Relaxed structures from a DFT study of an adlayer of atomic Cl on Rh(211)

They can include metastable forms and reference structures, such as a clean host or a free molecule. Learned potentials proposed many of the starting structures, and made any amorphous part.

A slab (ClRh72), relaxed in rev-vdW-DF2 with the first 36 atoms held:
73
Lattice="10.4379 0 0 -2.0876 10.227 0 0 0 25" pbc="T T F"
Rh 9.394 0.852 6
Rh 7.307 2.557 6
Rh 5.219 4.261 6
Rh 3.131 5.966 6
Rh 1.044 7.67 6
Rh -1.044 9.375 6
Rh 3.479 0 6.778
Rh 1.392 1.704 6.778
Rh -0.696 3.409 6.778
Rh 7.654 5.114 6.778
Rh 5.567 6.818 6.778
Rh 3.479 8.523 6.778
Rh 5.915 0.852 7.556
Rh 3.827 2.557 7.556
Rh 1.74 4.261 7.556
Rh -0.348 5.966 7.556
Rh 8.002 7.67 7.556
Rh 5.915 9.375 7.556
Rh 0 0 8.334
Rh 8.35 1.704 8.334
Rh 6.263 3.409 8.334
Rh 4.175 5.114 8.334
Rh 2.088 6.818 8.334
Rh 0 8.523 8.334
Rh 2.436 0.852 9.112
Rh 0.348 2.557 9.112
Rh 8.698 4.261 9.112
Rh 6.611 5.966 9.112
Rh 4.523 7.67 9.112
Rh 2.436 9.375 9.112
Rh 6.959 0 9.89
Rh 4.871 1.704 9.89
Rh 2.783 3.409 9.89
Rh 0.696 5.114 9.89
Rh -1.392 6.818 9.89
Rh 6.959 8.523 9.89
Rh 9.378 0.84 10.656
Rh 7.294 2.542 10.655
Rh 5.208 4.247 10.655
Rh 3.119 5.951 10.655
Rh 1.035 7.652 10.656
Rh -1.054 9.362 10.652
Rh 1.371 1.682 11.397
Rh 9.721 3.39 11.395
Rh 7.634 5.091 11.397
Rh 5.549 6.794 11.397
Rh 3.465 8.498 11.395
Rh 1.374 10.202 11.397
Rh 5.921 0.846 12.179
Rh 3.826 2.556 12.178
Rh 1.732 4.266 12.179
Rh -0.363 5.976 12.199
Rh 8.002 7.67 12.186
Rh 5.928 9.362 12.199
Rh -0.001 0.004 13.027
Rh 8.352 1.709 13.04
Rh 6.261 3.406 13.039
Rh 4.172 5.111 13.039
Rh 2.091 6.82 13.04
Rh 0.004 8.522 13.027
Rh 2.431 0.846 13.694
Rh 0.344 2.547 13.692
Rh 8.691 4.252 13.692
Rh 6.588 5.938 13.69
Rh 4.515 7.662 13.692
Rh 2.427 9.369 13.692
Rh 4.839 1.659 14.414
Rh 2.745 3.368 14.414
Rh 0.671 5.066 14.415
Rh 4.829 10.193 14.415
Rh 9.044 6.769 14.457
Rh 6.911 8.511 14.457
Cl 8.118 7.812 16.349

A slab (ClRh72), relaxed in rev-vdW-DF2 with the first 36 atoms held:
73
Lattice="10.4379 0 0 -2.0876 10.227 0 0 0 25" pbc="T T F"
Rh 9.394 0.852 6
Rh 7.307 2.557 6
Rh 5.219 4.261 6
Rh 3.131 5.966 6
Rh 1.044 7.67 6
Rh -1.044 9.375 6
Rh 3.479 0 6.778
Rh 1.392 1.704 6.778
Rh -0.696 3.409 6.778
Rh 7.654 5.114 6.778
Rh 5.567 6.818 6.778
Rh 3.479 8.523 6.778
Rh 5.915 0.852 7.556
Rh 3.827 2.557 7.556
Rh 1.74 4.261 7.556
Rh -0.348 5.966 7.556
Rh 8.002 7.67 7.556
Rh 5.915 9.375 7.556
Rh 0 0 8.334
Rh 8.35 1.704 8.334
Rh 6.263 3.409 8.334
Rh 4.175 5.114 8.334
Rh 2.088 6.818 8.334
Rh 0 8.523 8.334
Rh 2.436 0.852 9.112
Rh 0.348 2.557 9.112
Rh 8.698 4.261 9.112
Rh 6.611 5.966 9.112
Rh 4.523 7.67 9.112
Rh 2.436 9.375 9.112
Rh 6.959 0 9.89
Rh 4.871 1.704 9.89
Rh 2.783 3.409 9.89
Rh 0.696 5.114 9.89
Rh -1.392 6.818 9.89
Rh 6.959 8.523 9.89
Rh 9.383 0.839 10.653
Rh 7.299 2.544 10.653
Rh 5.209 4.252 10.657
Rh 3.123 5.955 10.657
Rh 1.033 7.66 10.653
Rh -1.054 9.361 10.653
Rh 1.372 1.68 11.406
Rh 9.737 3.371 11.426
Rh 7.636 5.088 11.391
Rh 5.553 6.801 11.386
Rh 3.458 8.5 11.391
Rh 1.355 10.215 11.426
Rh 5.912 0.85 12.174
Rh 3.825 2.558 12.179
Rh 1.741 4.259 12.179
Rh -0.349 5.962 12.173
Rh 7.999 7.665 12.174
Rh 5.91 9.37 12.174
Rh 8.34 1.701 13.037
Rh 6.261 3.411 13.037
Rh 4.17 5.108 13.048
Rh 2.09 6.816 13.037
Rh -0.002 8.512 13.037
Rh 8.333 10.206 13.015
Rh 2.447 0.807 13.725
Rh 0.301 2.559 13.725
Rh 8.68 4.259 13.692
Rh 6.596 5.951 13.69
Rh 4.511 7.653 13.691
Rh 2.437 9.355 13.692
Rh 4.891 1.656 14.414
Rh 2.801 3.431 14.425
Rh 0.645 5.123 14.414
Rh 9.005 6.783 14.411
Rh 6.915 8.469 14.412
Rh 4.846 10.18 14.412
Cl 1.505 1.842 15.763

A slab (Cl4Rh72), relaxed in rev-vdW-DF2 with the first 36 atoms held:
76
Lattice="10.4379 0 0 -2.0876 10.227 0 0 0 25" pbc="T T F"
Rh 9.394 0.852 6
Rh 7.307 2.557 6
Rh 5.219 4.261 6
Rh 3.131 5.966 6
Rh 1.044 7.67 6
Rh -1.044 9.375 6
Rh 3.479 0 6.778
Rh 1.392 1.704 6.778
Rh -0.696 3.409 6.778
Rh 7.654 5.114 6.778
Rh 5.567 6.818 6.778
Rh 3.479 8.523 6.778
Rh 5.915 0.852 7.556
Rh 3.827 2.557 7.556
Rh 1.74 4.261 7.556
Rh -0.348 5.966 7.556
Rh 8.002 7.67 7.556
Rh 5.915 9.375 7.556
Rh 0 0 8.334
Rh 8.35 1.704 8.334
Rh 6.263 3.409 8.334
Rh 4.175 5.114 8.334
Rh 2.088 6.818 8.334
Rh 0 8.523 8.334
Rh 2.436 0.852 9.112
Rh 0.348 2.557 9.112
Rh 8.698 4.261 9.112
Rh 6.611 5.966 9.112
Rh 4.523 7.67 9.112
Rh 2.436 9.375 9.112
Rh 6.959 0 9.89
Rh 4.871 1.704 9.89
Rh 2.783 3.409 9.89
Rh 0.696 5.114 9.89
Rh -1.392 6.818 9.89
Rh 6.959 8.523 9.89
Rh 9.381 0.841 10.647
Rh 7.294 2.543 10.644
Rh 3.125 5.953 10.646
Rh -1.052 9.361 10.646
Rh 5.205 4.245 10.651
Rh 1.033 7.658 10.653
Rh 1.374 1.685 11.4
Rh 9.712 3.403 11.431
Rh 7.64 5.094 11.407
Rh 5.567 6.786 11.435
Rh 3.467 8.499 11.401
Rh 1.379 10.212 11.397
Rh 5.912 0.854 12.187
Rh 3.825 2.556 12.219
Rh 1.746 4.265 12.188
Rh -0.348 5.97 12.223
Rh 8.005 7.673 12.19
Rh 5.915 9.382 12.214
Rh 0.009 0.01 13.009
Rh 8.358 1.7 13.015
Rh 6.249 3.399 12.994
Rh 4.172 5.122 13.022
Rh 2.093 6.826 13.021
Rh 0.002 8.518 13.027
Rh 2.429 0.839 13.689
Rh 0.338 2.531 13.689
Rh 8.706 4.224 13.717
Rh 6.566 5.951 13.729
Rh 4.527 7.677 13.693
Rh 2.414 9.344 13.689
Rh 4.828 1.68 14.456
Rh 2.782 3.371 14.458
Rh 0.707 5.111 14.456
Rh -1.319 6.866 14.493
Rh 6.928 8.574 14.468
Rh 4.859 10.201 14.458
Cl 7.645 5.03 15.705
Cl 8.492 8.422 16.188
Cl 6.065 1.05 16.345
Cl 1.894 4.423 16.357

A slab (Cl4Rh72), relaxed in rev-vdW-DF2 with the first 36 atoms held:
76
Lattice="10.4379 0 0 -2.0876 10.227 0 0 0 25" pbc="T T F"
Rh 9.394 0.852 6
Rh 7.307 2.557 6
Rh 5.219 4.261 6
Rh 3.131 5.966 6
Rh 1.044 7.67 6
Rh -1.044 9.375 6
Rh 3.479 0 6.778
Rh 1.392 1.704 6.778
Rh -0.696 3.409 6.778
Rh 7.654 5.114 6.778
Rh 5.567 6.818 6.778
Rh 3.479 8.523 6.778
Rh 5.915 0.852 7.556
Rh 3.827 2.557 7.556
Rh 1.74 4.261 7.556
Rh -0.348 5.966 7.556
Rh 8.002 7.67 7.556
Rh 5.915 9.375 7.556
Rh 0 0 8.334
Rh 8.35 1.704 8.334
Rh 6.263 3.409 8.334
Rh 4.175 5.114 8.334
Rh 2.088 6.818 8.334
Rh 0 8.523 8.334
Rh 2.436 0.852 9.112
Rh 0.348 2.557 9.112
Rh 8.698 4.261 9.112
Rh 6.611 5.966 9.112
Rh 4.523 7.67 9.112
Rh 2.436 9.375 9.112
Rh 6.959 0 9.89
Rh 4.871 1.704 9.89
Rh 2.783 3.409 9.89
Rh 0.696 5.114 9.89
Rh -1.392 6.818 9.89
Rh 6.959 8.523 9.89
Rh 9.387 0.839 10.646
Rh 5.21 4.247 10.646
Rh 3.118 5.954 10.647
Rh 1.031 7.656 10.644
Rh 7.296 2.544 10.653
Rh -1.058 9.358 10.652
Rh 1.392 1.673 11.435
Rh 9.73 3.386 11.401
Rh 7.642 5.098 11.396
Rh 5.549 6.799 11.4
Rh 3.449 8.516 11.431
Rh 1.377 10.207 11.406
Rh 5.915 0.856 12.223
Rh 3.83 2.559 12.19
Rh 1.74 4.268 12.215
Rh -0.35 5.967 12.187
Rh 8 7.669 12.219
Rh 5.921 9.378 12.188
Rh 10.434 0.008 13.022
Rh 8.356 1.712 13.022
Rh 6.264 3.404 13.026
Rh 4.184 5.123 13.009
Rh 2.096 6.814 13.015
Rh -0.014 8.512 12.995
Rh 2.391 0.837 13.729
Rh 0.351 2.563 13.693
Rh 8.676 4.23 13.689
Rh 6.604 5.952 13.688
Rh 4.512 7.644 13.688
Rh 2.442 9.338 13.717
Rh 4.944 1.752 14.494
Rh 2.752 3.459 14.469
Rh 0.684 5.087 14.458
Rh 9.003 6.792 14.456
Rh 6.957 8.484 14.459
Rh 4.881 10.224 14.456
Cl 1.381 10.143 15.705
Cl 4.324 3.315 16.184
Cl -0.2 6.161 16.346
Cl 6.066 9.534 16.357

A slab (Cl4Rh72), relaxed in rev-vdW-DF2 with the first 36 atoms held:
76
Lattice="10.4379 0 0 -2.0876 10.227 0 0 0 25" pbc="T T F"
Rh 9.394 0.852 6
Rh 7.307 2.557 6
Rh 5.219 4.261 6
Rh 3.131 5.966 6
Rh 1.044 7.67 6
Rh -1.044 9.375 6
Rh 3.479 0 6.778
Rh 1.392 1.704 6.778
Rh -0.696 3.409 6.778
Rh 7.654 5.114 6.778
Rh 5.567 6.818 6.778
Rh 3.479 8.523 6.778
Rh 5.915 0.852 7.556
Rh 3.827 2.557 7.556
Rh 1.74 4.261 7.556
Rh -0.348 5.966 7.556
Rh 8.002 7.67 7.556
Rh 5.915 9.375 7.556
Rh 0 0 8.334
Rh 8.35 1.704 8.334
Rh 6.263 3.409 8.334
Rh 4.175 5.114 8.334
Rh 2.088 6.818 8.334
Rh 0 8.523 8.334
Rh 2.436 0.852 9.112
Rh 0.348 2.557 9.112
Rh 8.698 4.261 9.112
Rh 6.611 5.966 9.112
Rh 4.523 7.67 9.112
Rh 2.436 9.375 9.112
Rh 6.959 0 9.89
Rh 4.871 1.704 9.89
Rh 2.783 3.409 9.89
Rh 0.696 5.114 9.89
Rh -1.392 6.818 9.89
Rh 6.959 8.523 9.89
Rh 9.383 0.84 10.64
Rh 3.122 5.951 10.647
Rh 1.034 7.659 10.643
Rh -1.053 9.363 10.648
Rh 7.283 2.544 10.666
Rh 5.212 4.24 10.659
Rh 1.374 1.686 11.399
Rh 9.719 3.396 11.417
Rh 7.643 5.101 11.394
Rh 5.561 6.792 11.418
Rh 3.464 8.501 11.399
Rh 1.376 10.206 11.396
Rh 5.914 0.851 12.225
Rh 3.828 2.558 12.191
Rh 1.744 4.26 12.216
Rh -0.345 5.96 12.188
Rh 7.997 7.666 12.223
Rh 5.915 9.378 12.184
Rh 0.008 0.003 13.019
Rh 8.37 1.689 13.008
Rh 4.153 5.13 13.01
Rh 2.094 6.824 13.019
Rh 0.005 8.529 13.013
Rh 6.262 3.407 13.054
Rh 2.407 0.819 13.682
Rh 0.35 2.548 13.688
Rh 8.715 4.234 13.725
Rh 6.592 5.989 13.731
Rh 4.501 7.655 13.69
Rh 2.425 9.354 13.685
Rh -1.364 6.871 14.447
Rh 4.814 1.609 14.469
Rh 2.751 3.384 14.455
Rh 0.713 5.091 14.459
Rh 6.958 8.518 14.458
Rh 4.832 10.213 14.458
Cl 6.921 4.214 15.365
Cl -0.141 6.196 16.34
Cl 6.075 9.587 16.347
Cl 3.801 2.557 16.377

A slab (Cl6Rh72), relaxed in rev-vdW-DF2 with the first 36 atoms held:
78
Lattice="10.4379 0 0 -2.0876 10.227 0 0 0 25" pbc="T T F"
Rh 9.394 0.852 6
Rh 7.307 2.557 6
Rh 5.219 4.261 6
Rh 3.131 5.966 6
Rh 1.044 7.67 6
Rh -1.044 9.375 6
Rh 3.479 0 6.778
Rh 1.392 1.704 6.778
Rh -0.696 3.409 6.778
Rh 7.654 5.114 6.778
Rh 5.567 6.818 6.778
Rh 3.479 8.523 6.778
Rh 5.915 0.852 7.556
Rh 3.827 2.557 7.556
Rh 1.74 4.261 7.556
Rh -0.348 5.966 7.556
Rh 8.002 7.67 7.556
Rh 5.915 9.375 7.556
Rh 0 0 8.334
Rh 8.35 1.704 8.334
Rh 6.263 3.409 8.334
Rh 4.175 5.114 8.334
Rh 2.088 6.818 8.334
Rh 0 8.523 8.334
Rh 2.436 0.852 9.112
Rh 0.348 2.557 9.112
Rh 8.698 4.261 9.112
Rh 6.611 5.966 9.112
Rh 4.523 7.67 9.112
Rh 2.436 9.375 9.112
Rh 6.959 0 9.89
Rh 4.871 1.704 9.89
Rh 2.783 3.409 9.89
Rh 0.696 5.114 9.89
Rh -1.392 6.818 9.89
Rh 6.959 8.523 9.89
Rh 9.382 0.845 10.644
Rh 7.303 2.544 10.641
Rh 5.207 4.254 10.644
Rh 3.128 5.953 10.641
Rh 1.031 7.663 10.644
Rh -1.047 9.362 10.641
Rh 1.376 1.681 11.404
Rh 7.639 5.09 11.404
Rh 3.464 8.499 11.404
Rh 9.732 3.394 11.457
Rh 5.556 6.803 11.457
Rh 1.381 10.213 11.457
Rh 5.915 0.852 12.187
Rh 3.821 2.56 12.213
Rh 1.739 4.261 12.187
Rh -0.354 5.969 12.213
Rh 8.002 7.67 12.187
Rh 5.909 9.378 12.213
Rh 8.344 1.692 13.021
Rh 6.254 3.401 12.977
Rh 4.168 5.101 13.021
Rh 2.079 6.811 12.977
Rh -0.007 8.51 13.021
Rh 8.342 10.22 12.977
Rh 2.448 0.822 13.716
Rh 0.306 2.53 13.727
Rh 8.71 4.231 13.716
Rh 6.569 5.939 13.727
Rh 4.535 7.64 13.716
Rh 2.393 9.348 13.727
Rh 7.033 0.049 14.492
Rh 4.874 1.754 14.463
Rh 2.858 3.458 14.492
Rh 0.699 5.163 14.463
Rh -1.317 6.867 14.492
Rh 6.962 8.572 14.463
Cl 1.375 1.612 15.702
Cl 7.638 5.021 15.702
Cl 3.463 8.43 15.702
Cl 6.397 1.567 16.21
Cl 2.222 4.977 16.21
Cl 8.484 8.385 16.21

A slab (Cl6Rh72), relaxed in rev-vdW-DF2 with the first 36 atoms held:
78
Lattice="10.4379 0 0 -2.0876 10.227 0 0 0 25" pbc="T T F"
Rh 9.394 0.852 6
Rh 7.307 2.557 6
Rh 5.219 4.261 6
Rh 3.131 5.966 6
Rh 1.044 7.67 6
Rh -1.044 9.375 6
Rh 3.479 0 6.778
Rh 1.392 1.704 6.778
Rh -0.696 3.409 6.778
Rh 7.654 5.114 6.778
Rh 5.567 6.818 6.778
Rh 3.479 8.523 6.778
Rh 5.915 0.852 7.556
Rh 3.827 2.557 7.556
Rh 1.74 4.261 7.556
Rh -0.348 5.966 7.556
Rh 8.002 7.67 7.556
Rh 5.915 9.375 7.556
Rh 0 0 8.334
Rh 8.35 1.704 8.334
Rh 6.263 3.409 8.334
Rh 4.175 5.114 8.334
Rh 2.088 6.818 8.334
Rh 0 8.523 8.334
Rh 2.436 0.852 9.112
Rh 0.348 2.557 9.112
Rh 8.698 4.261 9.112
Rh 6.611 5.966 9.112
Rh 4.523 7.67 9.112
Rh 2.436 9.375 9.112
Rh 6.959 0 9.89
Rh 4.871 1.704 9.89
Rh 2.783 3.409 9.89
Rh 0.696 5.114 9.89
Rh -1.392 6.818 9.89
Rh 6.959 8.523 9.89
Rh 9.382 0.84 10.647
Rh 7.301 2.55 10.644
Rh 5.21 4.247 10.647
Rh 3.123 5.953 10.642
Rh 1.039 7.664 10.645
Rh -1.055 9.364 10.642
Rh 1.377 1.695 11.4
Rh 5.561 6.802 11.4
Rh 3.479 8.494 11.429
Rh 1.364 10.221 11.429
Rh 9.728 3.387 11.452
Rh 7.635 5.095 11.452
Rh 5.919 0.858 12.188
Rh 3.828 2.557 12.213
Rh 1.739 4.271 12.198
Rh -0.34 5.976 12.205
Rh 8.012 7.672 12.198
Rh 5.914 9.376 12.213
Rh 8.349 1.702 13.013
Rh 6.26 3.408 13.013
Rh 4.162 5.092 12.991
Rh 2.083 6.816 13.005
Rh 0 8.518 13.005
Rh 8.332 10.209 12.991
Rh 2.446 0.812 13.707
Rh 0.314 2.513 13.71
Rh 8.694 4.256 13.725
Rh 6.574 5.924 13.71
Rh 4.482 7.672 13.707
Rh 2.415 9.349 13.685
Rh 6.959 0.008 14.454
Rh 4.879 1.706 14.454
Rh 2.873 3.429 14.49
Rh 0.702 5.156 14.496
Rh -1.351 6.832 14.496
Rh 6.96 8.615 14.49
Cl 1.426 1.67 15.707
Cl 5.526 6.844 15.707
Cl 9.138 4.8 16.017
Cl 2.423 5.066 16.124
Cl 8.655 8.501 16.124
Cl 6.084 1.06 16.358

A slab (Cl6Rh72), relaxed in rev-vdW-DF2 with the first 36 atoms held:
78
Lattice="10.4379 0 0 -2.0876 10.227 0 0 0 25" pbc="T T F"
Rh 9.394 0.852 6
Rh 7.307 2.557 6
Rh 5.219 4.261 6
Rh 3.131 5.966 6
Rh 1.044 7.67 6
Rh -1.044 9.375 6
Rh 3.479 0 6.778
Rh 1.392 1.704 6.778
Rh -0.696 3.409 6.778
Rh 7.654 5.114 6.778
Rh 5.567 6.818 6.778
Rh 3.479 8.523 6.778
Rh 5.915 0.852 7.556
Rh 3.827 2.557 7.556
Rh 1.74 4.261 7.556
Rh -0.348 5.966 7.556
Rh 8.002 7.67 7.556
Rh 5.915 9.375 7.556
Rh 0 0 8.334
Rh 8.35 1.704 8.334
Rh 6.263 3.409 8.334
Rh 4.175 5.114 8.334
Rh 2.088 6.818 8.334
Rh 0 8.523 8.334
Rh 2.436 0.852 9.112
Rh 0.348 2.557 9.112
Rh 8.698 4.261 9.112
Rh 6.611 5.966 9.112
Rh 4.523 7.67 9.112
Rh 2.436 9.375 9.112
Rh 6.959 0 9.89
Rh 4.871 1.704 9.89
Rh 2.783 3.409 9.89
Rh 0.696 5.114 9.89
Rh -1.392 6.818 9.89
Rh 6.959 8.523 9.89
Rh 9.382 0.843 10.644
Rh 7.303 2.545 10.644
Rh 5.208 4.252 10.644
Rh 3.123 5.953 10.643
Rh 1.034 7.663 10.645
Rh -1.05 9.36 10.641
Rh 1.378 1.685 11.402
Rh 9.737 3.39 11.446
Rh 7.648 5.081 11.418
Rh 5.546 6.815 11.422
Rh 3.462 8.507 11.404
Rh 1.377 10.208 11.462
Rh 5.918 0.855 12.188
Rh 3.828 2.559 12.209
Rh 1.737 4.269 12.197
Rh -0.346 5.975 12.21
Rh 8.012 7.668 12.194
Rh 5.911 9.378 12.209
Rh 8.343 1.693 13.018
Rh 6.261 3.42 13.002
Rh 4.175 5.1 13.016
Rh 2.076 6.802 12.98
Rh -0.01 8.514 13.014
Rh 8.342 10.215 12.98
Rh 2.457 0.826 13.716
Rh 0.316 2.509 13.706
Rh 8.681 4.247 13.719
Rh 6.573 5.951 13.676
Rh 4.527 7.632 13.707
Rh 2.391 9.347 13.728
Rh 7.038 0.04 14.489
Rh 4.886 1.759 14.465
Rh 2.876 3.438 14.491
Rh 0.693 5.152 14.495
Rh 9.041 6.826 14.495
Rh 6.948 8.543 14.45
Cl 1.399 1.637 15.709
Cl 3.481 8.456 15.701
Cl 9.177 4.748 16.007
Cl 2.415 5.061 16.127
Cl 6.446 1.604 16.187
Cl 8.38 8.308 16.257

A slab (Cl6Rh72), relaxed in rev-vdW-DF2 with the first 36 atoms held:
78
Lattice="10.4379 0 0 -2.0876 10.227 0 0 0 25" pbc="T T F"
Rh 9.394 0.852 6
Rh 7.307 2.557 6
Rh 5.219 4.261 6
Rh 3.131 5.966 6
Rh 1.044 7.67 6
Rh -1.044 9.375 6
Rh 3.479 0 6.778
Rh 1.392 1.704 6.778
Rh -0.696 3.409 6.778
Rh 7.654 5.114 6.778
Rh 5.567 6.818 6.778
Rh 3.479 8.523 6.778
Rh 5.915 0.852 7.556
Rh 3.827 2.557 7.556
Rh 1.74 4.261 7.556
Rh -0.348 5.966 7.556
Rh 8.002 7.67 7.556
Rh 5.915 9.375 7.556
Rh 0 0 8.334
Rh 8.35 1.704 8.334
Rh 6.263 3.409 8.334
Rh 4.175 5.114 8.334
Rh 2.088 6.818 8.334
Rh 0 8.523 8.334
Rh 2.436 0.852 9.112
Rh 0.348 2.557 9.112
Rh 8.698 4.261 9.112
Rh 6.611 5.966 9.112
Rh 4.523 7.67 9.112
Rh 2.436 9.375 9.112
Rh 6.959 0 9.89
Rh 4.871 1.704 9.89
Rh 2.783 3.409 9.89
Rh 0.696 5.114 9.89
Rh -1.392 6.818 9.89
Rh 6.959 8.523 9.89
Rh 9.385 0.845 10.646
Rh 7.3 2.542 10.641
Rh 5.206 4.251 10.644
Rh 3.128 5.953 10.644
Rh 1.033 7.661 10.644
Rh -1.052 9.361 10.643
Rh 1.375 1.689 11.404
Rh 7.64 5.094 11.402
Rh 5.562 6.799 11.445
Rh 3.472 8.49 11.418
Rh 1.371 10.224 11.423
Rh 9.728 3.39 11.462
Rh 5.925 0.849 12.194
Rh 3.823 2.559 12.209
Rh 1.743 4.263 12.188
Rh -0.348 5.968 12.209
Rh 8 7.678 12.197
Rh 5.917 9.384 12.21
Rh 8.34 1.695 13.014
Rh 6.254 3.397 12.98
Rh 4.167 5.102 13.017
Rh 2.086 6.829 13.002
Rh 0 8.509 13.016
Rh 8.338 10.21 12.98
Rh 2.439 0.814 13.707
Rh 0.303 2.529 13.728
Rh 8.719 4.235 13.716
Rh 6.579 5.917 13.706
Rh 4.506 7.656 13.718
Rh 2.398 9.359 13.676
Rh 6.954 0.008 14.495
Rh 4.859 1.724 14.45
Rh 2.862 3.448 14.489
Rh 0.71 5.168 14.465
Rh -1.299 6.846 14.492
Rh 6.955 8.56 14.495
Cl 1.394 1.637 15.701
Cl 7.662 5.046 15.709
Cl 5.002 8.156 16.006
Cl 8.677 8.47 16.127
Cl 2.271 5.013 16.187
Cl 6.291 1.487 16.257

A slab (Cl8Rh72), relaxed in rev-vdW-DF2 with the first 36 atoms held:
80
Lattice="10.4379 0 0 -2.0876 10.227 0 0 0 25" pbc="T T F"
Rh 9.394 0.852 6
Rh 7.307 2.557 6
Rh 5.219 4.261 6
Rh 3.131 5.966 6
Rh 1.044 7.67 6
Rh -1.044 9.375 6
Rh 3.479 0 6.778
Rh 1.392 1.704 6.778
Rh -0.696 3.409 6.778
Rh 7.654 5.114 6.778
Rh 5.567 6.818 6.778
Rh 3.479 8.523 6.778
Rh 5.915 0.852 7.556
Rh 3.827 2.557 7.556
Rh 1.74 4.261 7.556
Rh -0.348 5.966 7.556
Rh 8.002 7.67 7.556
Rh 5.915 9.375 7.556
Rh 0 0 8.334
Rh 8.35 1.704 8.334
Rh 6.263 3.409 8.334
Rh 4.175 5.114 8.334
Rh 2.088 6.818 8.334
Rh 0 8.523 8.334
Rh 2.436 0.852 9.112
Rh 0.348 2.557 9.112
Rh 8.698 4.261 9.112
Rh 6.611 5.966 9.112
Rh 4.523 7.67 9.112
Rh 2.436 9.375 9.112
Rh 6.959 0 9.89
Rh 4.871 1.704 9.89
Rh 2.783 3.409 9.89
Rh 0.696 5.114 9.89
Rh -1.392 6.818 9.89
Rh 6.959 8.523 9.89
Rh 9.382 0.843 10.631
Rh 3.124 5.956 10.632
Rh 1.037 7.663 10.64
Rh -1.054 9.358 10.636
Rh 7.286 2.554 10.666
Rh 5.211 4.237 10.663
Rh 1.383 1.693 11.391
Rh 9.727 3.387 11.442
Rh 5.558 6.806 11.399
Rh 3.474 8.502 11.445
Rh 1.37 10.209 11.437
Rh 7.631 5.102 11.455
Rh 5.927 0.847 12.183
Rh 3.824 2.562 12.207
Rh 1.74 4.266 12.19
Rh -0.333 5.977 12.189
Rh 7.999 7.685 12.216
Rh 5.931 9.368 12.211
Rh 8.35 1.693 12.984
Rh 4.161 5.103 12.981
Rh 2.088 6.8 12.984
Rh -0.01 8.513 12.979
Rh 8.339 10.222 12.961
Rh 6.28 3.43 13.094
Rh 2.408 0.826 13.68
Rh 0.312 2.513 13.696
Rh 8.736 4.269 13.714
Rh 6.596 5.983 13.714
Rh 4.482 7.639 13.708
Rh 2.416 9.329 13.706
Rh 6.918 0.027 14.451
Rh 4.816 1.601 14.504
Rh 2.845 3.432 14.478
Rh 0.713 5.17 14.488
Rh -1.324 6.808 14.475
Rh 7.09 8.698 14.598
Cl 6.061 3.347 15.477
Cl 1.43 1.701 15.709
Cl 5.549 6.874 15.72
Cl 9.229 4.744 16.026
Cl 2.63 9.917 16.017
Cl 8.484 0.238 16.132
Cl 2.454 5.122 16.092
Cl -1.469 8.405 16.133

A slab (Cl8Rh72), relaxed in rev-vdW-DF2 with the first 36 atoms held:
80
Lattice="10.4379 0 0 -2.0876 10.227 0 0 0 25" pbc="T T F"
Rh 9.394 0.852 6
Rh 7.307 2.557 6
Rh 5.219 4.261 6
Rh 3.131 5.966 6
Rh 1.044 7.67 6
Rh -1.044 9.375 6
Rh 3.479 0 6.778
Rh 1.392 1.704 6.778
Rh -0.696 3.409 6.778
Rh 7.654 5.114 6.778
Rh 5.567 6.818 6.778
Rh 3.479 8.523 6.778
Rh 5.915 0.852 7.556
Rh 3.827 2.557 7.556
Rh 1.74 4.261 7.556
Rh -0.348 5.966 7.556
Rh 8.002 7.67 7.556
Rh 5.915 9.375 7.556
Rh 0 0 8.334
Rh 8.35 1.704 8.334
Rh 6.263 3.409 8.334
Rh 4.175 5.114 8.334
Rh 2.088 6.818 8.334
Rh 0 8.523 8.334
Rh 2.436 0.852 9.112
Rh 0.348 2.557 9.112
Rh 8.698 4.261 9.112
Rh 6.611 5.966 9.112
Rh 4.523 7.67 9.112
Rh 2.436 9.375 9.112
Rh 6.959 0 9.89
Rh 4.871 1.704 9.89
Rh 2.783 3.409 9.89
Rh 0.696 5.114 9.89
Rh -1.392 6.818 9.89
Rh 6.959 8.523 9.89
Rh 5.213 4.252 10.625
Rh -1.049 9.365 10.625
Rh 9.369 0.839 10.661
Rh 7.308 2.535 10.661
Rh 3.106 5.953 10.66
Rh 1.045 7.649 10.661
Rh 1.381 1.692 11.389
Rh 9.729 3.382 11.444
Rh 7.636 5.098 11.438
Rh 5.556 6.806 11.389
Rh 3.466 8.496 11.444
Rh 1.373 10.212 11.439
Rh 5.909 0.872 12.185
Rh 3.832 2.554 12.188
Rh 1.744 4.263 12.204
Rh -0.354 5.984 12.185
Rh 8.007 7.668 12.188
Rh 5.919 9.376 12.204
Rh 6.247 3.412 12.981
Rh 4.168 5.086 12.965
Rh -0.015 8.526 12.981
Rh 8.343 10.2 12.966
Rh 8.371 1.726 13.074
Rh 2.108 6.841 13.076
Rh 2.405 0.797 13.699
Rh 0.37 2.549 13.691
Rh 8.681 4.296 13.717
Rh 6.581 5.911 13.7
Rh 4.545 7.663 13.69
Rh 2.418 9.41 13.718
Rh 4.902 1.726 14.481
Rh 2.804 3.487 14.476
Rh 0.646 5.051 14.506
Rh -1.362 6.838 14.481
Rh 6.98 8.602 14.476
Rh 4.821 10.166 14.507
Cl 8.311 1.579 15.465
Cl 2.048 6.691 15.467
Cl 1.437 1.754 15.728
Cl 5.613 6.866 15.727
Cl 4.556 3.458 16.071
Cl 9.23 4.908 16.073
Cl -1.705 8.572 16.072
Cl 2.967 10.019 16.074
